Relaxed structures: Fm-3m ScSe(100) on Fm-3m NiO(100)

5 cells of ScSe(100) on 4 of NiO(100), with [031] along [001]; the film is strained by −3.7% and −3.9% in the plane and +1.1% along its normal. The learned potential PET-MAD placed the film on the substrate, for up to three pairs of terminations. DFT then relaxed up to 6 Å on each side of the interface, with the rest of the substrate held and the rest of the film rigid, and the same atoms of each slab alone.

The interface (72 Ni, 72 O, 25 Sc and 25 Se atoms), relaxed in r2SCAN+rVV10:
194
Lattice="5.8727 5.8625 0 -5.8727 5.8625 0 0 0 44.8" pbc="T T F"
Ni -0.003 2.907 6.603
O -1.471 4.373 6.588
O 1.465 4.373 6.588
Ni -2.939 5.839 6.6
Ni -0.003 5.839 6.6
Ni 2.934 5.839 6.6
O -4.407 7.304 6.588
O -1.471 7.304 6.588
O 1.466 7.304 6.588
O 4.402 7.304 6.588
Ni -2.939 8.77 6.603
Ni -0.003 8.77 6.603
Ni 2.934 8.77 6.603
O -1.471 10.235 6.588
O 1.465 10.235 6.588
Ni -0.003 11.701 6.6
O -0.003 2.906 8.72
Ni -1.471 4.372 8.699
Ni 1.466 4.372 8.699
O -2.939 5.838 8.717
O -0.002 5.838 8.717
O 2.934 5.838 8.717
Ni -4.407 7.304 8.699
Ni -1.471 7.304 8.699
Ni 1.465 7.304 8.699
Ni 4.402 7.304 8.699
O -2.939 8.769 8.72
O -0.003 8.769 8.72
O 2.933 8.769 8.72
Ni -1.471 10.235 8.699
Ni 1.466 10.235 8.699
O -0.002 11.7 8.717
Ni -0.001 2.906 10.802
O -1.469 4.372 10.82
O 1.467 4.372 10.82
Ni -2.938 5.838 10.801
Ni -0.001 5.838 10.801
Ni 2.935 5.838 10.801
O -4.405 7.303 10.82
O -1.469 7.303 10.82
O 1.467 7.303 10.82
O 4.404 7.303 10.82
Ni -2.937 8.769 10.802
Ni -0.001 8.769 10.802
Ni 2.935 8.769 10.802
O -1.469 10.234 10.82
O 1.467 10.234 10.82
Ni -0.001 11.7 10.801
O 0 2.906 12.912
Ni -1.468 4.371 12.912
Ni 1.468 4.371 12.912
O -2.936 5.837 12.912
O 0 5.837 12.912
O 2.936 5.837 12.912
Ni -4.404 7.303 12.912
Ni -1.468 7.303 12.912
Ni 1.468 7.303 12.912
Ni 4.404 7.303 12.912
O -2.936 8.768 12.912
O 0 8.768 12.912
O 2.936 8.768 12.912
Ni -1.468 10.234 12.912
Ni 1.468 10.234 12.912
O 0 11.699 12.912
Ni 0 2.911 14.986
O -1.468 4.376 14.986
O 1.468 4.376 14.986
Ni -2.936 5.842 14.986
Ni 0 5.842 14.986
Ni 2.936 5.842 14.986
O -4.404 7.308 14.986
O -1.468 7.308 14.986
O 1.468 7.308 14.986
O 4.404 7.308 14.986
Ni -2.936 8.773 14.986
Ni 0 8.773 14.986
Ni 2.936 8.773 14.986
O -1.468 10.239 14.986
O 1.468 10.239 14.986
Ni 0 11.704 14.986
O 0 2.916 17.061
Ni -1.468 4.381 17.061
Ni 1.468 4.381 17.061
O -2.936 5.847 17.061
O 0 5.847 17.061
O 2.936 5.847 17.061
Ni -4.404 7.313 17.061
Ni -1.468 7.313 17.061
Ni 1.468 7.313 17.061
Ni 4.404 7.313 17.061
O -2.936 8.778 17.061
O 0 8.778 17.061
O 2.936 8.778 17.061
Ni -1.468 10.244 17.061
Ni 1.468 10.244 17.061
O 0 11.71 17.061
O -1.465 4.387 19.148
Ni -2.934 5.852 19.144
O -4.405 7.319 19.139
O -1.466 7.315 19.145
O 1.469 7.313 19.148
O 4.403 7.316 19.142
Ni -2.938 8.782 19.149
Ni 0.002 8.779 19.143
Ni 2.939 8.781 19.145
O -1.47 10.246 19.139
O 1.47 10.247 19.133
Ni -0.001 11.713 19.137
Ni 0 2.922 19.153
O 1.467 4.385 19.155
Ni 0.002 5.849 19.159
Ni 2.934 5.848 19.152
Ni 1.463 1.463 21.226
O -0.003 2.933 21.244
Ni -4.4 4.393 21.21
Ni -1.466 4.399 21.25
O 2.929 5.845 21.244
O -2.93 5.86 21.219
Ni -1.463 7.323 21.24
Ni 1.475 7.318 21.248
Ni 4.402 7.32 21.231
O -2.942 8.787 21.234
O 0.007 8.778 21.218
O 2.942 8.785 21.223
Ni -1.468 10.246 21.225
O -0.004 11.716 21.2
Ni 1.465 4.388 21.269
O 0.008 5.852 21.263
O -4.4 4.417 23.225
O 1.445 1.463 23.254
Ni -0.02 2.929 23.324
Ni -2.931 2.951 23.286
O -1.485 4.421 23.311
Ni -2.948 5.89 23.282
Ni 2.952 5.854 23.321
Ni 5.869 5.86 23.251
O -1.463 7.347 23.285
O 1.494 7.344 23.308
O 4.402 7.318 23.263
Ni -2.936 8.787 23.304
Ni 0.021 8.808 23.279
O -1.451 10.246 23.253
O 1.468 4.383 23.365
Ni 0.003 5.88 23.356
Se -0.997 2.755 26.235
Se 3.699 5.133 26.241
Se 0.152 6.283 26.222
Se -3.347 7.441 26.244
Se 1.324 9.797 26.263
Sc 1.355 3.938 26.814
Sc 0.177 0.42 26.893
Sc -2.189 5.09 26.856
Sc 2.508 7.464 26.851
Sc -1.018 8.634 26.868
Sc -1.009 2.766 28.99
Sc 3.686 5.107 28.995
Sc 0.168 6.279 28.983
Sc -3.357 7.457 28.996
Sc 1.343 9.797 29.009
Se 1.338 3.937 29.523
Se -2.181 5.112 29.542
Se 2.516 7.452 29.54
Se -1.008 8.625 29.547
Se 0.165 0.42 29.559
Sc 0.167 0.423 32.258
Se -1.007 2.768 32.258
Sc 1.342 3.94 32.258
Sc -2.182 5.113 32.258
Se 3.691 5.113 32.258
Se 0.167 6.285 32.258
Se -3.356 7.458 32.258
Sc 2.516 7.458 32.258
Sc -1.007 8.63 32.258
Se 1.342 9.803 32.258
Se 0.162 0.41 34.911
Se 1.337 3.927 34.911
Se -2.187 5.1 34.911
Se 2.511 7.445 34.911
Se -1.012 8.617 34.911
Sc -1.011 2.754 35.171
Sc 3.687 5.099 35.171
Sc 0.163 6.272 35.171
Sc -3.36 7.444 35.171
Sc 1.338 9.789 35.171
Sc 0.16 0.411 37.496
Sc 1.334 3.929 37.496
Sc -2.189 5.101 37.496
Sc 2.509 7.446 37.496
Sc -1.015 8.619 37.496
Se -1.015 2.755 37.978
Se 3.683 5.1 37.978
Se 0.159 6.273 37.978
Se -3.364 7.445 37.978
Se 1.334 9.79 37.978

The strained slab of Fm-3m ScSe(100) alone (25 Sc and 25 Se atoms), relaxed in r2SCAN+rVV10:
50
Lattice="5.8727 5.8625 0 -5.8727 5.8625 0 0 0 25.6" pbc="T T F"
Se -1.016 2.771 6.784
Se 3.682 5.116 6.783
Se 0.159 6.288 6.783
Se -3.365 7.461 6.784
Se 1.333 9.806 6.784
Sc 0.159 0.426 7.446
Sc 1.333 3.943 7.446
Sc -2.19 5.116 7.446
Sc 2.508 7.461 7.446
Sc -1.016 8.633 7.446
Sc -1.016 2.772 9.543
Sc 3.683 5.117 9.543
Sc 0.159 6.289 9.543
Sc -3.365 7.462 9.543
Sc 1.333 9.806 9.543
Se 0.159 0.427 10.111
Se 1.334 3.944 10.111
Se -2.19 5.117 10.111
Se 2.508 7.462 10.111
Se -1.015 8.634 10.111
Sc 0.159 0.436 12.818
Se -1.015 2.781 12.818
Sc 1.334 3.953 12.818
Sc -2.19 5.126 12.818
Se 3.683 5.126 12.818
Se 0.159 6.298 12.818
Se -3.364 7.471 12.818
Sc 2.508 7.471 12.818
Sc -1.015 8.643 12.818
Se 1.334 9.816 12.818
Se 0.154 0.423 15.472
Se 1.329 3.94 15.472
Se -2.195 5.113 15.472
Se 2.503 7.458 15.472
Se -1.02 8.63 15.472
Sc -1.019 2.768 15.731
Sc 3.679 5.112 15.731
Sc 0.155 6.285 15.731
Sc -3.368 7.457 15.731
Sc 1.33 9.802 15.731
Sc 0.152 0.424 18.056
Sc 1.326 3.942 18.056
Sc -2.197 5.114 18.056
Sc 2.501 7.459 18.056
Sc -1.023 8.632 18.056
Se -1.023 2.768 18.538
Se 3.675 5.113 18.538
Se 0.151 6.286 18.538
Se -3.372 7.458 18.538
Se 1.326 9.803 18.538
